Relaxed structures from a DFT study of the reaction Si-H + NH3 → Si-NH2 + H2 of one molecule with one Si-H bond in hydrogenated amorphous silicon carbide (SiC:H) with 42% H (modelled as Si40C44H60)

They can include metastable forms, forms that only their symmetry keeps from distorting, and reference structures, such as a clean host or a free molecule. Many lattices were held, and may come from another functional. Learned potentials proposed many of the starting structures, and made any amorphous part.

A cell of the film with the gas or its products, at a minimum along the reaction's path (44 C, 63 H, 1 N and 40 Si atoms), relaxed in r2SCAN+rVV10:
148
Lattice="10.943 0.0954 0.0464 0.0958 11.2304 -0.11 0.0471 -0.1086 11.5707" pbc="T T T"
C 7.856 3.966 0.018
Si 8.36 5.758 0.007
H 0.718 7.327 -0.014
H 3.044 1.073 0.128
H 7.117 7.894 0.069
C 6.846 6.835 0.184
H 5.574 11.035 0.185
Si 3.993 4.345 0.335
H 10.088 9.644 0.262
C 10.832 10.415 0.496
Si 1.566 9.518 0.66
Si 3.043 6.873 0.805
C 1.368 7.672 0.795
H 2.75 3.837 0.993
H 10.569 5.939 1.051
C 4.46 8.066 1.125
C 6.948 1.804 1.443
H 10.52 10.936 1.409
H 5.987 1.277 1.522
C 9.551 5.91 1.453
H 8.453 9.624 1.502
Si 6.891 3.708 1.636
C 5.309 4.816 1.63
Si 5.791 6.737 1.694
H 0.889 7.392 1.736
H 0.305 2.834 1.763
C 10.15 2.962 1.773
H 6.88 9.915 1.845
H 9.39 6.872 1.94
H 2.876 11.185 1.918
H 2.972 5.938 1.963
C 2.483 10.185 2.143
N 7.834 10.074 2.175
H 7.53 1.382 2.275
H 9.782 2.058 2.276
H 4.829 4.516 2.569
Si 3.838 8.988 2.608
Si 9.524 4.496 2.685
H 10.239 8.489 2.735
H 7.642 7.572 2.991
H 7.912 9.557 3.049
H 1.815 10.3 3.005
H 4.649 1.077 3.345
C 7.756 4.216 3.265
C 6.678 7.172 3.343
H 3.133 7.868 3.332
H 9.331 0.103 3.8
H 10.457 4.779 3.815
C 10.429 8.166 3.762
H 7.79 3.305 3.892
H 10.221 7.1 3.856
H 0.564 8.204 3.895
C 4.975 9.663 3.881
H 4.598 5.565 3.963
H 0.167 10.85 3.958
H 2.135 1.421 4.091
H 5.298 2.74 4.284
Si 6.989 5.624 4.326
H 7.509 0.436 4.357
Si 5.091 0.208 4.464
C 10.117 10.996 4.47
Si 6.187 8.49 4.656
C 5.165 5.355 4.879
H 2.638 3.688 5.043
Si 9.618 9.285 5
C 6.777 0.616 5.152
H 9.222 5.792 5.193
H 2.89 6.644 5.343
H 2.452 9.027 5.257
H 6.838 1.675 5.413
Si 4.951 3.609 5.426
Si 3.858 9.5 5.422
Si 2.485 1.395 5.542
C 7.769 9.121 5.467
H 9.802 2.279 5.566
C 8.269 5.947 5.719
H 0.97 5.771 5.809
C 3.818 0.131 5.867
C 3.114 3.176 5.909
Si 10.136 0.907 6.041
Si 4.195 6.471 6.047
H 0.266 4.178 6.051
H 1.305 10.838 6.074
C 4.983 8.15 6.194
C 1.029 0.661 6.481
Si 7.4 10.742 6.473
C 0.793 4.994 6.561
Si 8.394 7.713 6.599
C 10.089 8.648 6.706
C 6.241 3.659 6.788
H 11.028 8.09 6.76
Si 7.915 4.554 7.017
H 6.473 2.656 7.159
H 9.975 3.086 7.348
Si 2.395 4.326 7.279
H 0.12 5.395 7.327
C 8.933 0.282 7.417
H 5.281 1.628 7.466
Si 4.504 0.398 7.555
C 3.789 5.565 7.64
C 5.961 10.395 7.776
Si 5.717 8.495 7.915
C 9.089 3.298 7.955
H 1.352 7.102 7.964
H 2.791 9.429 8.008
Si 9.908 9.987 8.07
Si 5.107 4.309 8.151
C 7.444 7.765 8.224
Si 1.353 0.65 8.309
Si 8.659 1.632 8.812
H 0.512 1.762 8.789
H 9.499 3.908 8.768
Si 7.707 5.968 8.774
C 3.201 0.867 8.892
C 2.13 3.691 9.039
C 1.664 7.318 8.99
C 0.501 10.43 8.98
H 1.203 3.161 9.232
Si 3.388 6.575 9.193
Si 1.864 9.164 9.175
Si 3.717 2.711 9.302
Si 8.166 9.158 9.381
C 6.254 4.941 9.46
C 4.829 7.779 9.457
Si 6.537 10.913 9.465
C 7.009 1.507 9.727
H 2.088 4.593 9.659
H 9.988 5.361 9.704
H 0.934 6.849 9.654
C 9.18 6.057 9.935
H 9.601 7.065 9.905
Si 6.515 3.285 10.36
Si 5.554 6.314 10.47
Si 3.44 0.047 10.592
C 9.512 1.434 10.576
Si 10.915 0.242 10.743
H 8.593 8.66 10.714
C 2.71 9.617 10.742
C 5.263 10.568 10.784
C 4.747 2.88 10.896
C 3.764 5.801 10.917
H 1.184 0.976 10.963
H 10.624 3.942 10.951
Si 4.451 8.88 10.965
Si 7.839 1.025 11.39
H 4.747 1.989 11.528
H 7.892 10.797 11.479
Si 9.634 3.016 11.559

A cell of the film with the gas or its products, at a minimum along the reaction's path (44 C, 63 H, 1 N and 40 Si atoms), relaxed in r2SCAN+rVV10:
148
Lattice="10.943 0.0954 0.0464 0.0958 11.2304 -0.11 0.0471 -0.1086 11.5707" pbc="T T T"
H 4.557 2.133 0.011
H 0.622 7.444 0.024
Si 9.482 3.151 0.107
C 7.74 3.981 0.139
Si 8.232 5.785 0.139
H 2.966 1.086 0.231
H 6.997 7.867 0.168
H 8.491 9.504 0.227
H 7.726 10.978 0.196
C 6.702 6.821 0.292
H 5.499 11.025 0.301
Si 3.87 4.376 0.418
Si 1.537 9.612 0.791
C 10.943 10.764 0.783
Si 2.914 6.922 0.872
C 1.243 7.772 0.863
H 2.629 3.861 1.073
H 10.449 6 1.139
H 10.035 10.229 1.06
C 4.355 8.074 1.212
H 0.049 0.225 1.6
H 5.882 1.293 1.639
C 6.839 1.829 1.575
C 9.441 5.942 1.564
C 5.177 4.827 1.74
Si 6.776 3.736 1.757
Si 5.669 6.747 1.799
H 0.741 7.46 1.78
H 0.209 2.854 1.864
C 10.054 2.989 1.886
H 2.795 5.979 2.022
H 9.264 6.893 2.062
H 2.898 11.197 2.059
C 2.486 10.203 2.277
H 7.421 1.427 2.42
H 9.683 2.096 2.405
H 4.677 4.513 2.664
Si 3.807 8.992 2.719
Si 9.437 4.529 2.786
H 10.054 8.53 2.784
H 7.545 7.669 3.027
H 1.805 10.336 3.127
C 7.674 4.253 3.362
C 6.612 7.223 3.416
H 4.56 1.118 3.485
H 3.115 7.868 3.45
C 10.317 8.23 3.803
H 9.261 0.201 3.873
H 10.359 4.813 3.917
H 10.147 7.161 3.927
H 0.456 8.303 3.873
H 7.702 3.354 4.004
H 4.564 5.579 4.045
C 4.942 9.689 3.973
H 11.028 10.998 4.063
H 2.091 1.373 4.188
H 5.352 2.797 4.321
Si 6.944 5.679 4.409
H 7.455 0.445 4.471
C 10.038 11.055 4.534
Si 5.03 0.224 4.572
Si 6.157 8.533 4.743
H 2.708 3.584 5.029
C 5.132 5.382 4.963
H 1.352 5.055 5.107
Si 9.53 9.342 5.057
C 6.714 0.642 5.253
H 9.17 5.838 5.298
H 2.886 6.721 5.416
H 2.426 9.021 5.358
H 6.789 1.701 5.502
Si 4.963 3.62 5.483
Si 3.83 9.498 5.524
Si 2.458 1.369 5.635
H 9.788 2.329 5.641
C 7.713 9.164 5.572
C 8.21 5.991 5.814
C 3.149 3.13 5.939
C 3.778 0.112 5.988
Si 10.084 0.951 6.122
C 1.002 5.051 6.143
Si 4.179 6.511 6.121
H 0.122 4.397 6.178
H 1.243 10.843 6.159
C 4.973 8.175 6.293
H 0.679 6.066 6.361
C 0.976 0.667 6.571
Si 7.343 10.776 6.579
Si 8.349 7.756 6.7
H 11.01 8.207 6.795
C 10.046 8.722 6.756
C 6.206 3.675 6.875
Si 7.858 4.591 7.112
H 6.437 2.675 7.25
Si 2.391 4.363 7.21
H 9.905 3.079 7.416
C 8.87 0.342 7.5
H 5.23 1.642 7.569
Si 4.454 0.411 7.669
C 3.751 5.593 7.691
H 10.276 5.711 7.903
H 10.248 6.449 7.869
C 5.923 10.414 7.897
C 9.039 3.329 8.038
H 1.3 7.161 8.021
Si 5.688 8.512 8.023
H 2.71 9.47 8.112
Si 9.842 10.04 8.134
Si 5.044 4.328 8.216
Si 1.282 0.66 8.403
C 7.42 7.789 8.35
H 9.481 3.934 8.836
Si 8.583 1.671 8.916
H 0.421 1.769 8.857
Si 7.623 5.978 8.886
C 3.13 0.896 8.984
C 2.015 3.745 8.963
H 1.087 3.205 9.121
C 1.598 7.349 9.057
C 0.417 10.453 9.097
Si 3.315 6.594 9.25
Si 3.608 2.759 9.339
Si 1.787 9.194 9.28
C 6.157 4.958 9.547
C 4.758 7.795 9.542
Si 8.177 9.194 9.5
H 1.939 4.642 9.587
Si 6.488 10.926 9.587
H 0.87 6.845 9.698
C 6.927 1.533 9.844
H 9.784 5.207 9.88
H 9.594 6.931 9.962
C 9.059 5.993 10.076
Si 6.407 3.314 10.46
Si 5.445 6.319 10.565
Si 3.378 0.078 10.685
C 9.418 1.459 10.685
Si 10.861 0.322 10.843
C 2.642 9.652 10.839
H 1.124 1.101 10.93
C 5.195 10.583 10.888
C 4.62 2.924 10.959
C 3.64 5.828 10.992
H 10.539 3.949 11.076
N 8.806 8.75 11.061
Si 4.377 8.896 11.055
H 9.786 8.513 11.169
Si 7.745 1.072 11.518

A cell of the film after the reaction, with the volatile product taken out (44 C, 61 H, 1 N and 40 Si atoms), relaxed in r2SCAN+rVV10:
146
Lattice="10.943 0.0954 0.0464 0.0958 11.2304 -0.11 0.0471 -0.1086 11.5707" pbc="T T T"
H 4.613 2.129 0.037
H 0.645 7.436 0.048
Si 9.507 3.158 0.072
C 7.776 3.996 0.097
Si 8.285 5.799 0.057
H 7.014 7.884 0.127
H 2.974 1.093 0.208
C 6.746 6.832 0.249
H 8.515 9.437 0.218
H 7.759 10.972 0.178
H 5.514 11.031 0.284
Si 3.905 4.376 0.413
Si 1.556 9.616 0.783
C 10.959 10.767 0.765
Si 2.947 6.925 0.877
C 1.275 7.775 0.876
H 10.049 10.234 1.04
H 2.667 3.863 1.075
H 10.5 5.979 1.089
C 4.39 8.081 1.2
C 6.884 1.844 1.55
C 9.483 5.952 1.496
H 0.062 0.23 1.58
H 5.928 1.307 1.63
Si 6.815 3.753 1.72
C 5.22 4.84 1.717
H 0.232 2.88 1.838
Si 5.713 6.755 1.767
H 0.783 7.469 1.801
C 10.076 3.009 1.856
H 2.837 5.984 2.029
H 9.321 6.92 1.968
H 2.926 11.207 2.037
C 2.512 10.214 2.26
H 7.476 1.453 2.393
H 9.709 2.118 2.38
H 4.737 4.532 2.653
Si 9.458 4.557 2.745
Si 3.833 9.002 2.704
H 10.062 8.524 2.772
H 7.573 7.663 3.037
H 1.837 10.35 3.114
C 7.694 4.271 3.335
H 4.595 1.112 3.433
C 6.625 7.227 3.4
H 3.14 7.88 3.438
C 10.309 8.201 3.788
H 9.276 0.156 3.852
H 10.392 4.848 3.873
H 10.116 7.134 3.891
H 0.449 8.253 3.871
H 7.737 3.365 3.968
H 4.535 5.624 4.029
C 4.957 9.703 3.965
H 11.042 10.954 4.053
H 2.093 1.422 4.168
H 5.231 2.783 4.336
Si 6.933 5.679 4.392
Si 5.048 0.243 4.546
H 7.477 0.463 4.46
C 10.051 11.018 4.519
Si 6.154 8.53 4.731
C 5.103 5.402 4.941
H 2.548 3.699 5.104
Si 9.534 9.31 5.05
C 6.729 0.653 5.237
H 9.159 5.824 5.274
H 2.423 9.065 5.322
H 2.831 6.694 5.425
H 6.799 1.711 5.495
Si 4.876 3.651 5.478
Si 3.831 9.53 5.503
Si 2.438 1.407 5.622
H 9.802 2.298 5.603
C 7.713 9.154 5.561
C 8.204 5.982 5.796
H 0.896 5.796 5.863
C 3.787 0.161 5.957
C 3.041 3.203 5.97
Si 10.093 0.923 6.099
H 0.188 4.208 6.127
Si 4.137 6.508 6.122
H 1.264 10.828 6.125
C 4.945 8.176 6.276
C 0.983 0.646 6.545
C 0.721 5.027 6.625
Si 7.349 10.77 6.559
Si 8.345 7.743 6.689
C 10.046 8.683 6.75
C 6.154 3.686 6.845
H 10.991 8.134 6.796
Si 7.827 4.575 7.075
H 6.386 2.679 7.202
H 9.842 3.053 7.339
Si 2.322 4.354 7.341
H 10.999 5.535 7.44
C 8.879 0.323 7.479
Si 4.463 0.418 7.65
H 5.248 1.644 7.583
C 3.714 5.591 7.709
C 5.925 10.412 7.875
C 9.002 3.307 7.991
H 1.267 7.144 8.048
Si 5.676 8.512 8.004
H 2.712 9.451 8.098
Si 9.85 10.02 8.115
Si 5.025 4.326 8.216
C 7.404 7.784 8.33
Si 1.291 0.656 8.377
H 0.436 1.782 8.8
H 9.478 3.924 8.758
Si 7.62 5.971 8.838
Si 8.587 1.658 8.889
C 3.141 0.885 8.968
C 2.05 3.71 9.098
C 1.587 7.346 9.075
C 0.423 10.45 9.076
H 1.123 3.178 9.285
Si 3.312 6.602 9.261
Si 1.79 9.191 9.272
Si 3.638 2.733 9.371
C 6.164 4.954 9.529
C 4.759 7.798 9.531
Si 8.178 9.185 9.479
Si 6.492 10.922 9.568
H 2.008 4.608 9.725
H 0.87 6.854 9.737
C 6.941 1.522 9.826
H 9.839 5.209 9.758
H 9.626 6.941 9.844
C 9.111 5.991 9.963
Si 6.435 3.311 10.44
Si 5.464 6.324 10.544
Si 3.388 0.074 10.67
C 9.436 1.461 10.658
Si 10.874 0.321 10.82
C 2.653 9.651 10.826
H 1.139 1.098 10.898
C 5.205 10.586 10.874
C 4.664 2.91 10.972
H 10.561 3.955 11.036
C 3.666 5.831 10.994
N 8.85 8.728 11.023
Si 4.39 8.899 11.044
H 9.849 8.566 11.092
Si 7.771 1.066 11.494
